Relaxed structures: P63/mmc WSe2(0001) on P-3m1 Pr2O3(0001)

4 cells of WSe2(0001) on 3 of Pr2O3(0001), with [2-1-10] along [1-100]; the film is strained by +1.9% and +1.9% in the plane and −0.6% along its normal. The learned potential PET-MAD placed the film on the substrate, for up to three pairs of terminations. DFT then relaxed up to 6 Å on each side of the interface, with the rest of the substrate held and the rest of the film rigid, and the same atoms of each slab alone.

The interface (27 O, 18 Pr, 32 Se and 16 W atoms), relaxed in r2SCAN+rVV10:
93
Lattice="0 6.7234 0 -5.8227 -3.3617 0 0 0 56" pbc="T T F"
O -3.883 2.239 6.741
O -0.001 2.239 6.741
O -1.942 5.6 6.741
Pr -1.943 1.116 7.398
Pr -3.884 4.478 7.398
Pr -0.002 4.478 7.398
O -5.82 -3.355 8.951
O -3.879 0.006 8.951
O -1.938 3.368 8.951
Pr -1.943 -1.122 10.465
Pr -3.884 2.24 10.465
Pr -0.002 2.24 10.465
O -3.88 -2.24 11.148
O -5.821 1.122 11.148
O -1.939 1.121 11.148
O -1.941 -1.121 12.94
O -3.882 2.241 12.94
O 0 2.241 12.94
Pr -3.882 -2.241 13.589
Pr -1.941 1.121 13.589
Pr 0 4.482 13.589
O -3.882 0 15.076
O 0 0 15.076
O -1.941 3.362 15.076
Pr -1.941 -1.121 16.563
Pr -3.882 2.241 16.563
Pr 0 2.241 16.563
O -3.882 -2.241 17.212
O -1.941 1.121 17.212
O 0 4.482 17.212
O -3.896 2.233 18.981
O -0.001 2.257 18.989
O -1.927 5.597 18.981
Pr -1.944 1.122 19.631
Pr -3.878 4.482 19.631
Pr -0.002 4.485 19.645
O -5.818 -3.304 21.129
O -3.815 -0.034 21.124
O -2.011 3.335 21.118
Pr -5.819 -1.155 22.645
Pr -1.968 -1.101 22.639
Pr -3.856 2.261 22.639
O -0.004 4.475 23.149
O -3.878 -2.239 23.325
O -1.939 1.129 23.308
Se -5.622 -1.851 26.233
Se -2.703 -0.187 26.236
Se -5.606 1.511 26.247
Se -2.697 3.176 26.233
W -4.643 -0.177 27.882
W -1.734 1.498 27.879
W -4.639 3.191 27.88
W -1.729 4.861 27.882
Se -5.616 -1.857 29.522
Se -2.702 -0.183 29.524
Se -5.61 1.509 29.526
Se -2.7 3.181 29.524
Se -4.645 -0.17 32.77
Se -1.734 1.511 32.77
Se -4.645 3.192 32.77
Se -1.734 4.873 32.77
W -5.614 -1.851 34.416
W -2.703 -0.17 34.416
W -5.614 1.511 34.416
W -2.703 3.192 34.416
Se -4.645 -0.17 36.063
Se -1.734 1.511 36.063
Se -4.645 3.192 36.063
Se -1.734 4.873 36.063
Se -5.614 -1.852 39.278
Se -2.703 -0.171 39.278
Se -5.614 1.51 39.278
Se -2.703 3.191 39.278
W -4.645 -0.17 40.923
W -1.733 1.51 40.923
W -4.645 3.191 40.923
W -1.733 4.872 40.923
Se -5.614 -1.852 42.569
Se -2.703 -0.171 42.569
Se -5.614 1.51 42.569
Se -2.703 3.191 42.569
Se -4.642 -0.165 45.902
Se -1.731 1.516 45.902
Se -4.642 3.197 45.902
Se -1.731 4.877 45.902
W -5.612 -1.846 47.541
W -2.7 -0.165 47.541
W -5.612 1.515 47.541
W -2.7 3.196 47.541
Se -4.64 -0.165 49.184
Se -1.729 1.515 49.184
Se -4.64 3.196 49.184
Se -1.729 4.877 49.184

The strained slab of P63/mmc WSe2(0001) alone (32 Se and 16 W atoms), relaxed in r2SCAN+rVV10:
48
Lattice="0 6.7234 0 -5.8227 -3.3617 0 0 0 38.4" pbc="T T F"
Se -5.585 -1.864 7.713
Se -2.674 -0.183 7.713
Se -5.585 1.497 7.713
Se -2.674 3.178 7.713
W -4.614 -0.183 9.357
W -1.703 1.497 9.357
W -4.614 3.178 9.357
W -1.703 4.859 9.357
Se -5.585 -1.864 11.001
Se -2.673 -0.183 11.001
Se -5.585 1.498 11.001
Se -2.674 3.179 11.001
Se -4.626 -0.182 14.299
Se -1.714 1.499 14.299
Se -4.626 3.179 14.299
Se -1.714 4.86 14.299
W -5.595 -1.864 15.945
W -2.684 -0.183 15.945
W -5.595 1.498 15.945
W -2.684 3.179 15.945
Se -4.626 -0.182 17.592
Se -1.715 1.498 17.592
Se -4.626 3.179 17.592
Se -1.715 4.86 17.592
Se -5.595 -1.864 20.807
Se -2.684 -0.183 20.807
Se -5.595 1.497 20.807
Se -2.684 3.178 20.807
W -4.625 -0.183 22.452
W -1.714 1.498 22.452
W -4.625 3.179 22.452
W -1.714 4.86 22.452
Se -5.595 -1.864 24.098
Se -2.683 -0.184 24.098
Se -5.595 1.497 24.098
Se -2.683 3.178 24.098
Se -4.623 -0.178 27.43
Se -1.711 1.503 27.43
Se -4.623 3.184 27.43
Se -1.711 4.865 27.43
W -5.592 -1.859 29.07
W -2.681 -0.178 29.07
W -5.592 1.503 29.07
W -2.681 3.184 29.07
Se -4.62 -0.178 30.713
Se -1.709 1.503 30.713
Se -4.62 3.184 30.713
Se -1.709 4.864 30.713
